Relaxed structures: AlAs0.375P0.625/In0.4375Al0.5625As0.4375P0.5625 on In0.4375Al0.5625As0.4375P0.5625(001)

Each layer is strained to the substrate's lattice, and an alloy is one quasirandom cell.

Bulk AlAs0.375P0.625, strained in its (001) plane (AlAs0.375P0.625), relaxed in r2SCAN+rVV10:
{"group": "Pm", "cell": {"a": 8.112, "b": 8.112, "c": 10.66, "beta": 90.0}, "sites": [["Al", "1a", 0.2439, 0, 0.8104], ["Al", "1a", 0.2497, 0, 0.3125], ["Al", "1a", 0.7505, 0, 0.3061], ["Al", "1a", 0.7559, 0, 0.8084], ["Al", "1b", 0.2439, 0.5, 0.3167], ["Al", "1b", 0.2496, 0.5, 0.8144], ["Al", "1b", 0.7504, 0.5, 0.8124], ["Al", "1b", 0.756, 0.5, 0.3103], ["Al", "2c", 0.5006, 0.2504, 0.5704], ["Al", "2c", 0.5057, 0.2561, 0.061], ["Al", "2c", 0.9944, 0.2504, 0.0568], ["Al", "2c", 0.9993, 0.256, 0.5662], ["As", "1a", 0.5016, 0, 0.9352], ["As", "1a", 0.502, 0, 0.4399], ["As", "1a", 0.9981, 0, 0.4402], ["As", "1b", 0.5018, 0.5, 0.4396], ["As", "2c", 0.2483, 0.2519, 0.1847], ["P", "1a", 0.9981, 0, 0.9354], ["P", "1b", 0.5018, 0.5, 0.9348], ["P", "1b", 0.9981, 0.5, 0.4399], ["P", "1b", 0.9982, 0.5, 0.9351], ["P", "2c", 0.2482, 0.2517, 0.6901], ["P", "2c", 0.7517, 0.2517, 0.6898], ["P", "2c", 0.7519, 0.2518, 0.1854]]}

Bulk In0.4375Al0.5625As0.4375P0.5625, strained in its (001) plane (9 Al, 7 As, 7 In and 9 P atoms), relaxed in r2SCAN+rVV10:
32
Lattice="8.1119 0 0 0 8.1119 0 0 0 11.4328" pbc="T T T"
Al 4.087 8.087 0.728
Al 8.074 0.033 0.762
In 8.073 4.014 0.844
Al 4.088 4.074 0.81
As 2.049 0.1 2.083
P 2.15 3.967 2.168
As 6.055 8.098 2.199
P 5.954 4.069 2.273
Al 2.138 2.06 3.557
Al 5.989 2.066 3.553
Al 6.036 6.045 3.604
In 2.084 6.07 3.606
As 0.002 2.055 4.779
P 8.001 6.061 4.899
P 4.072 2.038 4.992
P 4.181 6.075 5.095
Al 4.128 0.026 6.327
Al 4.091 4.031 6.384
In 8.08 4.06 6.429
In 8.027 8.11 6.364
P 2.144 4.068 7.742
As 2.139 8.095 7.716
P 5.95 0.097 7.837
P 5.966 3.962 7.855
Al 6.021 2.025 9.226
In 2.083 2.055 9.273
In 2.125 6.05 9.313
In 5.992 6.089 9.278
As 7.994 1.949 10.673
As 4.177 2.047 10.827
As 8.107 6.155 10.795
P 4.069 6.059 10.932

A superlattice of the two layers (39 Al, 21 As, 9 In and 27 P atoms), relaxed in r2SCAN:
96
Lattice="8.1119 0 0 0 8.1119 0 0 0 33.1518" pbc="T T T"
Al 4.118 0 0.616
Al 4.118 4.06 0.611
Al 8.048 4.081 0.62
Al 8.047 8.091 0.6
As 2.025 4.071 1.941
As 2.019 8.099 1.933
P 6.091 0.005 1.978
P 6.086 4.054 1.985
Al 2.023 2.028 3.311
Al 6.091 2.029 3.282
Al 6.119 6.086 3.296
Al 1.99 6.086 3.352
As 4.063 2.026 4.688
As 8.107 2.028 4.693
As 4.067 6.087 4.687
P 8.099 6.086 4.667
Al 8.109 4.109 6.029
Al 8.109 8.06 6.033
Al 4.058 4.06 6.079
Al 4.059 8.109 6.083
P 6.101 4.07 7.349
P 2.011 4.071 7.357
P 2.012 8.097 7.361
P 6.1 8.098 7.354
Al 1.977 2.03 8.644
Al 6.135 2.03 8.623
Al 2.023 6.082 8.685
Al 6.09 6.082 8.664
As 4.069 2.034 9.976
P 8.098 2.029 9.982
P 4.07 6.077 9.966
P 8.1 6.084 9.978
Al 4.101 4.11 11.329
Al 8.07 4.061 11.283
Al 4.102 8.057 11.304
Al 8.07 8.107 11.282
As 2.028 8.095 12.641
P 6.088 8.091 12.634
As 2.011 4.074 12.662
P 6.104 4.079 12.651
Al 6.074 2.023 13.915
Al 2.046 2.021 14.015
Al 6.133 6.092 13.994
Al 1.979 6.094 14.072
As 8.082 1.941 15.319
As 4.095 2.045 15.378
As 4.075 6.064 15.389
P 8.093 6.163 15.374
Al 4.087 8.109 16.747
Al 4.079 4.055 16.823
In 8.087 4.068 16.845
Al 8.08 8.087 16.773
As 2.049 0.078 18.107
P 2.15 3.981 18.194
As 6.06 8.093 18.21
P 5.96 4.071 18.272
Al 2.13 2.057 19.566
Al 5.999 2.067 19.562
Al 6.031 6.042 19.622
In 2.092 6.069 19.65
As 0.002 2.054 20.804
P 7.995 6.059 20.925
P 4.073 2.038 20.999
P 4.19 6.073 21.129
Al 4.131 0.029 22.352
Al 4.092 4.026 22.41
In 8.024 8.11 22.395
In 8.078 4.058 22.459
As 2.142 8.096 23.746
P 2.147 4.066 23.772
P 5.946 0.099 23.871
P 5.962 3.96 23.888
Al 6.015 2.025 25.264
In 2.09 2.056 25.309
In 2.131 6.05 25.348
In 5.986 6.089 25.318
As 7.994 1.95 26.698
As 8.108 6.153 26.827
As 4.178 2.05 26.88
P 4.067 6.057 26.987
Al 8.076 0.037 28.218
Al 4.085 8.089 28.219
In 8.071 4.008 28.307
Al 4.09 4.073 28.312
As 2.032 0.112 29.561
P 2.132 3.956 29.654
As 6.075 8.102 29.67
P 5.974 4.067 29.768
Al 6.013 2.056 31.047
Al 2.103 2.058 31.062
In 2.037 6.073 31.067
Al 6.071 6.059 31.083
P 4.073 2.025 32.444
As 8.1 2.042 32.376
P 4.161 6.091 32.495
P 8.003 6.075 32.467
